Relaxed structures from a DFT study of an adatom of Cr on free-standing monolayer 2H-MoS2

They can include metastable forms and reference structures, such as a clean host or a free molecule. Learned potentials proposed many of the starting structures, and made any amorphous part.

A slab (CrMo36S72, charge +2, net moment 4 μB), relaxed in r2SCAN+rVV10:
109
Lattice="19.0338 0 0 -9.5169 16.4837 0 0 0 19" pbc="T T F"
S 3.172 1.83 7.237
S 6.343 1.835 7.207
S 9.518 1.835 7.194
S 12.693 1.835 7.207
S 15.864 1.831 7.237
S -1.589 4.569 7.222
S 1.589 4.569 7.222
S 4.761 4.574 7.207
S 7.932 4.578 7.193
S 11.103 4.579 7.194
S 14.274 4.574 7.207
S -3.175 7.322 7.195
S 0 7.318 7.197
S 3.175 7.322 7.195
S 6.348 7.323 7.193
S 9.517 7.324 7.193
S 12.686 7.324 7.194
S -4.763 10.073 7.195
S -1.588 10.072 7.188
S 1.589 10.072 7.188
S 4.763 10.072 7.195
S 7.935 10.073 7.207
S 11.098 10.073 7.207
S -6.354 12.822 7.223
S -3.179 12.825 7.197
S 0.001 12.823 7.188
S 3.18 12.825 7.197
S 6.354 12.822 7.222
S 9.517 12.821 7.237
S -4.765 15.575 7.223
S -1.587 15.572 7.196
S 1.589 15.572 7.195
S 4.767 15.575 7.223
S 0.001 1.821 7.28
S -7.939 15.572 7.28
S 7.941 15.573 7.28
Mo 9.518 0.002 8.749
Mo 9.517 5.494 8.75
Mo -1.587 8.242 8.748
Mo 1.588 8.242 8.747
Mo 4.761 8.24 8.749
Mo 14.273 8.24 8.749
Mo -3.172 10.988 8.748
Mo 0 10.989 8.742
Mo 3.173 10.988 8.748
Mo -1.584 13.737 8.748
Mo 1.586 13.737 8.748
Mo 0.001 0 8.849
Mo 3.193 0.008 8.803
Mo 6.355 0.003 8.763
Mo 12.681 0.003 8.763
Mo 15.843 0.008 8.803
Mo 1.604 2.761 8.803
Mo 4.768 2.751 8.776
Mo 7.935 2.75 8.754
Mo 11.1 2.75 8.754
Mo 14.268 2.752 8.777
Mo 17.431 2.761 8.803
Mo 0 5.498 8.769
Mo 3.18 5.5 8.762
Mo 6.35 5.495 8.753
Mo 12.685 5.496 8.754
Mo 15.854 5.501 8.762
Mo 7.932 8.236 8.753
Mo 11.102 8.236 8.754
Mo 6.343 10.979 8.762
Mo 9.516 10.978 8.776
Mo 12.691 10.979 8.763
Mo -4.755 13.734 8.769
Mo 4.756 13.735 8.769
Mo 7.928 13.714 8.803
Mo 11.107 13.714 8.803
S 3.201 1.847 10.349
S 6.364 1.835 10.32
S 9.518 1.832 10.309
S 12.671 1.835 10.32
S 15.835 1.847 10.35
S -1.6 4.615 10.331
S 1.601 4.614 10.331
S 4.772 4.593 10.319
S 7.936 4.581 10.309
S 11.099 4.581 10.309
S 14.263 4.593 10.32
S -3.175 7.338 10.309
S 0 7.34 10.31
S 3.175 7.337 10.309
S 6.346 7.324 10.308
S 9.517 7.319 10.309
S 12.688 7.325 10.309
S -4.75 10.065 10.309
S -1.583 10.075 10.3
S 1.584 10.075 10.3
S 4.75 10.064 10.309
S 7.924 10.054 10.319
S 11.109 10.054 10.319
S -6.32 12.79 10.331
S -3.16 12.814 10.31
S 0.001 12.818 10.301
S 3.161 12.814 10.31
S 6.321 12.79 10.331
S 9.517 12.788 10.349
S -4.72 15.562 10.331
S -1.574 15.565 10.309
S 1.576 15.565 10.309
S 4.722 15.562 10.331
S 0.001 1.908 10.374
S -7.864 15.529 10.374
S 7.866 15.528 10.374
Cr 0.001 0 11.812

A slab (CrMo36S72, charge +2, net moment 4 μB), relaxed in r2SCAN+rVV10:
109
Lattice="19.0338 0 0 -9.5169 16.4837 0 0 0 19" pbc="T T F"
S 3.171 1.831 7.233
S 6.342 1.835 7.205
S 9.517 1.835 7.192
S 12.691 1.835 7.205
S 15.862 1.831 7.234
S -1.589 4.569 7.22
S 1.589 4.569 7.22
S 4.76 4.574 7.205
S 7.931 4.579 7.192
S 11.102 4.579 7.192
S 14.273 4.574 7.205
S -3.175 7.322 7.194
S 0 7.317 7.196
S 3.174 7.322 7.194
S 6.348 7.324 7.192
S 9.517 7.325 7.192
S 12.686 7.324 7.192
S -4.763 10.072 7.194
S -1.588 10.071 7.188
S 1.588 10.071 7.188
S 4.762 10.072 7.194
S 7.935 10.073 7.205
S 11.098 10.073 7.205
S -6.354 12.822 7.22
S -3.179 12.824 7.196
S 0 12.822 7.188
S 3.179 12.824 7.197
S 6.354 12.822 7.221
S 9.517 12.821 7.234
S -4.765 15.574 7.22
S -1.588 15.571 7.194
S 1.587 15.571 7.194
S 4.764 15.575 7.221
S -0.001 1.82 7.277
S -7.94 15.573 7.276
S 7.939 15.573 7.277
Mo 9.516 0.002 8.748
Mo 9.516 5.494 8.749
Mo -1.588 8.241 8.747
Mo 1.587 8.241 8.747
Mo 4.76 8.24 8.748
Mo 14.273 8.24 8.748
Mo -3.173 10.987 8.747
Mo 0 10.988 8.742
Mo 3.172 10.987 8.747
Mo -1.585 13.737 8.747
Mo 1.585 13.737 8.747
Mo 0 -0.001 8.844
Mo 3.193 0.008 8.799
Mo 6.354 0.003 8.76
Mo 12.68 0.003 8.761
Mo 15.841 0.009 8.8
Mo 1.603 2.76 8.799
Mo 4.767 2.752 8.773
Mo 7.934 2.75 8.752
Mo 11.099 2.75 8.752
Mo 14.267 2.752 8.774
Mo 17.43 2.76 8.8
Mo 0 5.496 8.767
Mo 3.18 5.5 8.761
Mo 6.349 5.496 8.752
Mo 12.684 5.496 8.752
Mo 15.853 5.5 8.761
Mo 7.932 8.236 8.752
Mo 11.102 8.236 8.752
Mo 6.342 10.979 8.761
Mo 9.517 10.979 8.774
Mo 12.691 10.979 8.761
Mo -4.756 13.735 8.767
Mo 4.755 13.734 8.767
Mo 7.928 13.714 8.8
Mo 11.106 13.714 8.8
S 3.199 1.847 10.346
S 6.363 1.835 10.317
S 9.517 1.832 10.307
S 12.67 1.835 10.318
S 15.834 1.848 10.347
S -1.601 4.613 10.329
S 1.6 4.612 10.329
S 4.771 4.592 10.317
S 7.935 4.581 10.307
S 11.098 4.581 10.307
S 14.262 4.593 10.318
S -3.176 7.336 10.308
S 0 7.338 10.309
S 3.175 7.336 10.308
S 6.345 7.325 10.307
S 9.517 7.32 10.307
S 12.688 7.325 10.307
S -4.751 10.064 10.308
S -1.584 10.074 10.3
S 1.584 10.074 10.3
S 4.75 10.064 10.308
S 7.925 10.055 10.318
S 11.109 10.054 10.318
S -6.321 12.791 10.329
S -3.161 12.814 10.309
S -0.001 12.818 10.3
S 3.16 12.813 10.309
S 6.321 12.79 10.329
S 9.517 12.788 10.347
S -4.722 15.563 10.329
S -1.575 15.565 10.308
S 1.574 15.565 10.308
S 4.721 15.563 10.329
S 0 1.909 10.373
S -7.864 15.53 10.372
S 7.866 15.531 10.369
Cr 0.001 0 11.812

A slab (CrMo36S72, charge +2, net moment 4 μB), relaxed in r2SCAN+rVV10:
109
Lattice="19.0338 0 0 -9.5169 16.4837 0 0 0 19" pbc="T T F"
S 6.344 1.831 7.138
S 9.517 1.833 7.131
S 12.69 1.831 7.138
S -1.586 4.57 7.14
S 1.588 4.57 7.14
S 4.761 4.576 7.134
S 7.932 4.578 7.13
S 11.102 4.578 7.13
S 14.274 4.576 7.135
S -3.175 7.325 7.132
S 0.001 7.323 7.132
S 3.176 7.324 7.132
S 6.348 7.326 7.133
S 9.517 7.326 7.135
S 12.687 7.326 7.133
S -4.766 10.079 7.14
S -1.59 10.077 7.133
S 1.59 10.077 7.132
S 4.767 10.078 7.141
S -3.181 12.828 7.142
S 0 12.826 7.134
S 3.181 12.828 7.143
S -1.588 15.572 7.136
S 1.588 15.572 7.136
S 0 1.821 7.16
S 3.177 1.824 7.154
S 15.858 1.825 7.154
S 7.937 10.074 7.151
S 11.098 10.074 7.151
S -6.354 12.827 7.162
S 6.355 12.827 7.165
S 9.517 12.818 7.186
S -7.925 15.571 7.191
S -4.763 15.577 7.156
S 4.764 15.576 7.156
S 7.926 15.57 7.19
Mo 0 0.013 8.732
Mo 3.194 0.014 8.731
Mo 6.352 0.005 8.701
Mo 9.516 0.004 8.689
Mo 12.682 0.004 8.7
Mo 15.841 0.014 8.73
Mo 1.591 2.747 8.708
Mo 7.933 2.749 8.688
Mo 11.101 2.749 8.688
Mo 17.445 2.748 8.709
Mo 4.766 2.753 8.7
Mo 14.269 2.753 8.699
Mo -3.174 5.494 8.69
Mo 0.001 5.493 8.691
Mo 3.176 5.494 8.69
Mo 6.348 5.493 8.687
Mo 9.517 5.493 8.687
Mo 12.686 5.494 8.687
Mo -1.587 8.242 8.685
Mo 1.588 8.242 8.685
Mo 4.761 8.24 8.69
Mo 7.93 8.234 8.696
Mo 11.104 8.234 8.696
Mo 14.274 8.241 8.689
Mo -3.174 10.991 8.692
Mo 0 10.992 8.686
Mo 3.174 10.99 8.692
Mo 6.347 10.986 8.709
Mo 9.517 10.965 8.723
Mo 12.687 10.986 8.708
Mo -7.923 13.728 8.735
Mo -4.758 13.742 8.71
Mo -1.586 13.74 8.691
Mo 1.586 13.741 8.692
Mo 4.758 13.741 8.711
Mo 7.925 13.73 8.737
S 9.517 1.835 10.244
S 4.764 4.588 10.248
S 7.933 4.579 10.243
S 11.101 4.579 10.243
S 14.27 4.588 10.247
S -3.171 7.327 10.242
S 0.001 7.329 10.24
S 3.172 7.326 10.242
S 6.342 7.318 10.246
S 9.517 7.315 10.249
S 12.692 7.319 10.246
S -1.584 10.073 10.24
S 1.585 10.072 10.241
S 0 12.821 10.243
S -1.577 15.57 10.249
S 1.577 15.57 10.248
S 6.356 1.839 10.252
S 12.678 1.839 10.251
S 0.001 1.855 10.273
S 3.191 1.857 10.268
S 15.845 1.857 10.266
S -1.588 4.589 10.25
S 1.59 4.588 10.251
S 7.921 10.047 10.265
S 11.114 10.047 10.263
S -4.752 10.067 10.251
S 4.752 10.065 10.251
S -6.325 12.809 10.274
S -3.163 12.82 10.252
S 3.163 12.819 10.252
S 6.326 12.808 10.275
S 9.518 12.785 10.299
S -7.912 15.576 10.297
S -4.729 15.572 10.269
S 4.73 15.572 10.268
S 7.911 15.578 10.296
Cr 9.532 14.697 11.87

A slab (CrMo36S72, net moment 6 μB), relaxed in r2SCAN+rVV10:
109
Lattice="19.0338 0 0 -9.5169 16.4837 0 0 0 19" pbc="T T F"
S 6.345 7.325 7.15
S 0.001 1.823 7.187
S 3.175 1.831 7.163
S 6.346 1.831 7.154
S 9.518 1.831 7.151
S 12.691 1.833 7.155
S 15.862 1.833 7.164
S -1.587 4.573 7.162
S 1.588 4.572 7.16
S 4.76 4.577 7.154
S 7.932 4.578 7.151
S 11.103 4.578 7.152
S 14.275 4.578 7.155
S -3.172 7.326 7.153
S 0 7.323 7.154
S 3.172 7.325 7.152
S 9.517 7.324 7.151
S 12.689 7.325 7.152
S -4.759 10.073 7.153
S -1.586 10.073 7.153
S 1.586 10.073 7.152
S 4.758 10.073 7.152
S 7.932 10.071 7.153
S 11.102 10.072 7.155
S -6.35 12.821 7.161
S -3.175 12.822 7.155
S 0 12.821 7.152
S 3.175 12.822 7.154
S 6.35 12.822 7.16
S 9.517 12.818 7.163
S -7.938 15.571 7.187
S -4.762 15.571 7.161
S -1.585 15.567 7.153
S 1.588 15.568 7.153
S 4.764 15.572 7.161
S 7.94 15.573 7.186
Mo 0.001 0 8.745
Mo 3.182 0.01 8.724
Mo 6.349 0 8.711
Mo 9.518 0 8.708
Mo 12.687 0.001 8.711
Mo 15.854 0.011 8.724
Mo 1.602 2.749 8.724
Mo 4.764 2.749 8.713
Mo 7.934 2.747 8.708
Mo 11.102 2.748 8.708
Mo 17.435 2.75 8.726
Mo 14.272 2.75 8.715
Mo -3.175 5.498 8.712
Mo 0.001 5.495 8.715
Mo 3.176 5.497 8.71
Mo 6.347 5.495 8.707
Mo 9.517 5.493 8.707
Mo 12.687 5.496 8.709
Mo -4.76 8.241 8.709
Mo -1.586 8.242 8.709
Mo 1.586 8.242 8.708
Mo 4.759 8.241 8.706
Mo 7.93 8.238 8.707
Mo 11.103 8.238 8.708
Mo -3.172 10.989 8.709
Mo 0 10.989 8.708
Mo 3.172 10.989 8.708
Mo 6.344 10.985 8.71
Mo 9.516 10.982 8.714
Mo 12.69 10.985 8.711
Mo -4.758 13.735 8.716
Mo -1.586 13.735 8.709
Mo 1.587 13.736 8.709
Mo 4.758 13.736 8.715
Mo 7.936 13.723 8.724
Mo 11.097 13.722 8.724
S 3.19 1.84 10.283
S 6.353 1.833 10.267
S 9.518 1.831 10.265
S 12.683 1.833 10.267
S 15.846 1.841 10.284
S 0.002 1.873 10.324
S -1.59 4.592 10.273
S 1.592 4.591 10.272
S 4.764 4.583 10.266
S 7.932 4.579 10.263
S 11.101 4.579 10.264
S 14.27 4.584 10.268
S -3.173 7.329 10.265
S 0.001 7.33 10.266
S 3.174 7.329 10.264
S 6.345 7.325 10.263
S 9.516 7.323 10.263
S 12.688 7.325 10.265
S -4.757 10.071 10.265
S -1.585 10.074 10.265
S 1.586 10.073 10.264
S 4.756 10.07 10.263
S 7.928 10.065 10.266
S 11.104 10.065 10.267
S -6.337 12.809 10.273
S -3.169 12.819 10.267
S 0.001 12.82 10.264
S 3.17 12.819 10.266
S 6.336 12.809 10.271
S 9.516 12.8 10.283
S -7.894 15.546 10.323
S 7.896 15.547 10.323
S -4.744 15.565 10.272
S -1.582 15.567 10.265
S 1.584 15.567 10.265
S 4.747 15.566 10.272
Cr -9.515 16.482 11.85

A slab (CrMo36S72, net moment 6 μB), relaxed in r2SCAN+rVV10:
109
Lattice="19.0338 0 0 -9.5169 16.4837 0 0 0 19" pbc="T T F"
S 0.001 1.816 7.139
S 3.174 1.832 7.115
S 6.346 1.831 7.108
S 9.517 1.83 7.105
S 12.689 1.832 7.107
S 15.862 1.833 7.114
S -1.584 4.572 7.118
S 1.585 4.572 7.118
S 4.758 4.58 7.108
S 7.931 4.578 7.105
S 11.104 4.578 7.105
S 14.277 4.581 7.108
S -3.171 7.327 7.112
S 0 7.324 7.114
S 3.172 7.326 7.112
S 6.342 7.325 7.107
S 9.517 7.324 7.107
S 12.692 7.326 7.108
S -4.763 10.078 7.119
S -1.588 10.074 7.115
S 1.587 10.074 7.114
S 4.763 10.078 7.118
S 7.93 10.071 7.113
S 11.104 10.071 7.114
S -6.359 12.829 7.14
S -3.179 12.822 7.119
S 0 12.819 7.113
S 3.179 12.822 7.118
S 6.359 12.829 7.137
S -4.757 15.567 7.115
S -1.585 15.565 7.109
S 1.585 15.565 7.108
S 4.758 15.568 7.114
S 9.517 12.831 7.152
S -7.94 15.562 7.152
S 7.94 15.563 7.151
Mo 0 0.001 8.716
Mo 3.188 0.008 8.668
Mo 6.351 0.001 8.666
Mo 9.517 0 8.663
Mo 12.683 0.001 8.665
Mo 15.848 0.009 8.667
Mo 1.591 2.745 8.681
Mo 7.933 2.747 8.662
Mo 11.102 2.748 8.661
Mo 17.444 2.745 8.681
Mo 4.763 2.752 8.666
Mo 14.272 2.752 8.665
Mo -3.173 5.495 8.668
Mo 0.001 5.494 8.672
Mo 3.174 5.494 8.668
Mo 6.346 5.494 8.663
Mo 9.517 5.492 8.661
Mo 12.689 5.494 8.663
Mo -4.758 8.241 8.668
Mo -1.586 8.242 8.669
Mo 1.586 8.242 8.669
Mo 4.759 8.24 8.667
Mo 7.929 8.235 8.665
Mo 11.105 8.235 8.665
Mo -3.172 10.989 8.673
Mo 0 10.989 8.669
Mo 3.173 10.989 8.672
Mo 6.349 10.986 8.679
Mo 9.517 10.971 8.667
Mo 12.685 10.986 8.681
Mo -7.93 13.736 8.717
Mo -4.758 13.741 8.681
Mo -1.585 13.736 8.669
Mo 1.586 13.737 8.668
Mo 4.759 13.741 8.68
Mo 7.93 13.737 8.716
S 3.189 1.841 10.231
S 6.351 1.835 10.219
S 9.518 1.833 10.218
S 12.684 1.834 10.218
S 15.847 1.842 10.231
S -1.589 4.583 10.228
S 1.59 4.583 10.228
S 4.763 4.581 10.222
S 7.933 4.577 10.218
S 11.102 4.577 10.218
S 14.272 4.581 10.222
S -3.173 7.325 10.224
S 0 7.327 10.226
S 3.173 7.326 10.223
S 6.344 7.321 10.222
S 9.517 7.319 10.218
S 12.69 7.321 10.222
S -4.757 10.068 10.229
S -1.585 10.072 10.227
S 1.585 10.072 10.226
S 4.757 10.068 10.227
S 7.93 10.054 10.23
S 11.103 10.055 10.231
S -3.167 12.821 10.229
S 0.001 12.821 10.224
S 3.168 12.821 10.228
S -4.742 15.576 10.232
S -1.581 15.569 10.223
S 1.583 15.569 10.222
S 4.743 15.576 10.23
S 0.001 1.851 10.251
S -6.328 12.81 10.251
S 6.328 12.81 10.25
S 9.516 12.794 10.29
S -7.907 15.582 10.291
S 7.907 15.581 10.29
Cr 9.517 14.658 11.895

A slab (CrMo36S72, net moment 4 μB), relaxed in r2SCAN+rVV10:
109
Lattice="19.0338 0 0 -9.5169 16.4837 0 0 0 19" pbc="T T F"
S 6.344 1.833 7.237
S 9.517 1.834 7.227
S 12.69 1.832 7.238
S -1.589 4.572 7.248
S 1.589 4.573 7.247
S 4.76 4.577 7.237
S 7.931 4.578 7.227
S 11.104 4.578 7.227
S 14.275 4.577 7.237
S -3.172 7.325 7.228
S 0 7.322 7.231
S 3.173 7.325 7.227
S 6.347 7.324 7.227
S 9.517 7.326 7.227
S 12.687 7.324 7.227
S -4.759 10.073 7.228
S -1.587 10.072 7.223
S 1.588 10.073 7.224
S 4.76 10.073 7.228
S 7.933 10.073 7.237
S 11.102 10.073 7.237
S -6.351 12.821 7.248
S -3.175 12.822 7.231
S 0.001 12.821 7.224
S 3.176 12.822 7.231
S 6.351 12.821 7.248
S -4.762 15.573 7.247
S -1.586 15.568 7.228
S 1.587 15.568 7.228
S 4.763 15.573 7.248
S 0 1.821 7.302
S 3.175 1.833 7.254
S 15.859 1.832 7.255
S 9.517 12.817 7.255
S -7.939 15.572 7.303
S 7.94 15.572 7.303
Mo 3.199 0.018 8.82
Mo 6.355 -0.001 8.791
Mo 9.517 0.001 8.781
Mo 12.68 -0.001 8.791
Mo 15.836 0.018 8.821
Mo 7.935 2.749 8.784
Mo 11.099 2.749 8.785
Mo 1.615 2.76 8.82
Mo 4.765 2.751 8.801
Mo 14.269 2.75 8.802
Mo 17.419 2.76 8.82
Mo -3.176 5.503 8.791
Mo 0 5.5 8.797
Mo 3.176 5.503 8.79
Mo 6.349 5.496 8.784
Mo 9.517 5.494 8.782
Mo 12.685 5.496 8.785
Mo -4.759 8.24 8.781
Mo -1.586 8.244 8.781
Mo 1.587 8.244 8.781
Mo 4.76 8.241 8.781
Mo 7.931 8.236 8.784
Mo 11.103 8.236 8.785
Mo -6.338 10.981 8.791
Mo -3.17 10.987 8.781
Mo 0 10.989 8.778
Mo 3.171 10.987 8.781
Mo 6.339 10.981 8.791
Mo 9.517 10.981 8.801
Mo -4.753 13.733 8.797
Mo -1.583 13.735 8.781
Mo 1.584 13.735 8.781
Mo 4.754 13.733 8.797
Mo 7.934 13.704 8.82
Mo 11.1 13.703 8.82
Mo 0 0 8.864
S 6.361 1.833 10.345
S 9.517 1.832 10.338
S 12.674 1.833 10.346
S 4.768 4.591 10.345
S 7.934 4.58 10.338
S 11.1 4.58 10.339
S 14.267 4.591 10.346
S -3.173 7.335 10.339
S 0 7.338 10.34
S 3.174 7.335 10.339
S 6.346 7.325 10.338
S 9.517 7.322 10.339
S 12.689 7.325 10.338
S -4.75 10.067 10.339
S -1.584 10.074 10.335
S 1.585 10.074 10.335
S 4.751 10.067 10.339
S 7.925 10.058 10.345
S 11.11 10.058 10.345
S -3.161 12.814 10.34
S 0 12.818 10.335
S 3.162 12.814 10.34
S -1.577 15.564 10.339
S 1.578 15.564 10.339
S 3.198 1.846 10.372
S 15.837 1.846 10.372
S 0.001 1.917 10.404
S -1.597 4.606 10.355
S 1.599 4.606 10.355
S -6.326 12.796 10.355
S 6.327 12.796 10.356
S 9.517 12.791 10.372
S -7.856 15.525 10.404
S 7.858 15.525 10.404
S -4.728 15.564 10.355
S 4.729 15.564 10.356
Cr 0.001 0 11.777

A slab (CrMo36S72, charge +1, net moment 5 μB), relaxed in r2SCAN+rVV10:
109
Lattice="19.0338 0 0 -9.5169 16.4837 0 0 0 19" pbc="T T F"
S 3.173 1.832 7.22
S 6.343 1.834 7.201
S 9.517 1.834 7.193
S 12.691 1.834 7.202
S 15.861 1.831 7.221
S -1.588 4.571 7.211
S 1.589 4.571 7.211
S 4.76 4.576 7.201
S 7.932 4.579 7.193
S 11.103 4.579 7.193
S 14.274 4.576 7.202
S -3.173 7.323 7.194
S 0.001 7.319 7.197
S 3.174 7.323 7.194
S 6.347 7.325 7.193
S 9.517 7.325 7.193
S 12.688 7.324 7.193
S -4.761 10.073 7.194
S -1.587 10.072 7.19
S 1.588 10.072 7.19
S 4.762 10.073 7.194
S 7.934 10.073 7.201
S 11.101 10.073 7.201
S -6.352 12.822 7.211
S -3.177 12.823 7.196
S 0.001 12.822 7.19
S 3.178 12.824 7.197
S 6.353 12.822 7.211
S 9.517 12.82 7.221
S -4.763 15.573 7.211
S -1.587 15.57 7.194
S 1.588 15.57 7.194
S 4.764 15.573 7.212
S 0 1.821 7.256
S -7.939 15.572 7.256
S 7.939 15.572 7.256
Mo 9.517 0.002 8.749
Mo 9.517 5.494 8.75
Mo -4.759 8.241 8.749
Mo -1.587 8.241 8.749
Mo 1.588 8.242 8.749
Mo 4.761 8.241 8.749
Mo -3.172 10.988 8.749
Mo 0.001 10.989 8.745
Mo 3.173 10.988 8.749
Mo -1.585 13.737 8.749
Mo 1.586 13.737 8.749
Mo 0 0 8.814
Mo 3.189 0.008 8.785
Mo 6.351 0.002 8.758
Mo 12.683 0.002 8.758
Mo 15.846 0.008 8.786
Mo 7.934 2.749 8.752
Mo 11.101 2.749 8.752
Mo 1.602 2.756 8.785
Mo 4.766 2.751 8.767
Mo 14.269 2.751 8.768
Mo 17.432 2.756 8.786
Mo 0.001 5.495 8.763
Mo 3.178 5.498 8.758
Mo 6.348 5.495 8.752
Mo 12.686 5.495 8.752
Mo 15.857 5.498 8.758
Mo 7.932 8.238 8.752
Mo 11.103 8.238 8.752
Mo 6.344 10.982 8.758
Mo 9.518 10.981 8.768
Mo 12.691 10.982 8.758
Mo -4.757 13.736 8.762
Mo 4.759 13.736 8.763
Mo 7.931 13.718 8.786
Mo 11.104 13.718 8.786
S 3.194 1.843 10.336
S 6.358 1.834 10.315
S 9.517 1.832 10.308
S 12.676 1.834 10.316
S 15.841 1.843 10.336
S -1.596 4.603 10.324
S 1.597 4.603 10.324
S 4.768 4.589 10.315
S 7.935 4.581 10.308
S 11.1 4.581 10.308
S 14.267 4.589 10.316
S -3.174 7.333 10.308
S 0.001 7.333 10.309
S 3.175 7.333 10.308
S 6.346 7.325 10.307
S 9.517 7.322 10.308
S 12.689 7.326 10.308
S -4.753 10.067 10.308
S -1.584 10.074 10.303
S 1.585 10.074 10.303
S 4.754 10.067 10.308
S 7.927 10.06 10.315
S 11.108 10.06 10.315
S -6.328 12.799 10.324
S -3.165 12.816 10.308
S 0 12.819 10.303
S 3.166 12.816 10.309
S 6.329 12.799 10.324
S 9.518 12.796 10.336
S -4.732 15.565 10.324
S -1.578 15.566 10.308
S 1.579 15.566 10.308
S 4.733 15.564 10.324
S 0.001 1.899 10.368
S -7.871 15.534 10.368
S 7.873 15.534 10.368
Cr 0.001 -0.001 11.81

A slab (CrMo36S72, charge +1, net moment 5 μB), relaxed in r2SCAN+rVV10:
109
Lattice="19.0338 0 0 -9.5169 16.4837 0 0 0 19" pbc="T T F"
S 0.001 1.822 7.191
S 3.177 1.831 7.178
S 6.347 1.831 7.167
S 9.518 1.831 7.163
S 12.689 1.832 7.167
S 15.86 1.832 7.178
S -1.586 4.574 7.173
S 1.587 4.573 7.173
S 4.76 4.578 7.166
S 7.932 4.577 7.163
S 11.103 4.578 7.163
S 14.275 4.58 7.166
S -3.173 7.326 7.167
S 0 7.324 7.167
S 3.173 7.325 7.167
S 6.345 7.324 7.166
S 9.517 7.323 7.167
S 12.689 7.325 7.166
S -4.764 10.076 7.173
S -1.588 10.075 7.168
S 1.588 10.074 7.167
S 4.763 10.075 7.173
S 7.932 10.069 7.177
S 11.1 10.07 7.178
S -6.354 12.825 7.191
S -3.177 12.823 7.173
S 0 12.821 7.167
S 3.177 12.823 7.173
S 6.353 12.825 7.189
S 9.517 12.818 7.213
S -7.929 15.569 7.213
S -4.757 15.571 7.178
S -1.585 15.568 7.166
S 1.586 15.568 7.166
S 4.759 15.571 7.178
S 7.93 15.569 7.213
Mo 3.195 0.013 8.745
Mo 6.353 0.002 8.727
Mo 9.518 0.001 8.721
Mo 12.683 0.002 8.727
Mo 15.84 0.013 8.744
Mo -1.588 2.749 8.738
Mo 1.59 2.749 8.738
Mo 7.934 2.747 8.721
Mo 11.102 2.748 8.72
Mo 4.766 2.752 8.727
Mo 14.271 2.753 8.727
Mo -3.174 5.495 8.724
Mo 0.001 5.494 8.726
Mo 3.175 5.494 8.724
Mo 6.347 5.492 8.721
Mo 9.518 5.491 8.72
Mo 12.688 5.494 8.721
Mo -1.587 8.242 8.723
Mo 1.587 8.242 8.723
Mo 4.76 8.239 8.724
Mo 7.929 8.232 8.727
Mo 11.104 8.233 8.727
Mo 14.274 8.24 8.724
Mo -3.173 10.989 8.727
Mo 0 10.99 8.723
Mo 3.173 10.989 8.726
Mo 6.345 10.985 8.737
Mo 9.516 10.962 8.744
Mo 12.687 10.985 8.738
Mo -4.757 13.738 8.738
Mo -1.585 13.738 8.725
Mo 1.585 13.738 8.724
Mo 4.756 13.738 8.737
Mo 0.001 0.011 8.763
Mo -7.922 13.731 8.762
Mo 7.921 13.731 8.761
S 6.355 1.836 10.281
S 9.518 1.832 10.277
S 12.682 1.836 10.281
S 0.001 1.852 10.304
S 3.19 1.851 10.292
S 15.846 1.851 10.292
S -1.589 4.587 10.285
S 1.59 4.587 10.285
S 4.764 4.584 10.281
S 7.933 4.576 10.277
S 11.103 4.577 10.277
S 14.271 4.585 10.28
S -3.172 7.327 10.28
S 0 7.328 10.28
S 3.173 7.326 10.28
S 6.343 7.318 10.281
S 9.517 7.315 10.281
S 12.691 7.319 10.281
S 7.921 10.048 10.292
S 11.11 10.049 10.292
S -4.754 10.067 10.285
S -1.585 10.073 10.28
S 1.585 10.073 10.28
S 4.753 10.067 10.284
S -6.328 12.81 10.303
S -3.165 12.819 10.285
S 0 12.82 10.28
S 3.165 12.819 10.285
S 6.327 12.809 10.302
S 9.516 12.779 10.323
S -7.894 15.589 10.324
S -4.733 15.572 10.292
S -1.578 15.569 10.281
S 1.58 15.569 10.28
S 4.735 15.572 10.291
S 7.894 15.588 10.323
Cr 9.518 14.658 11.837
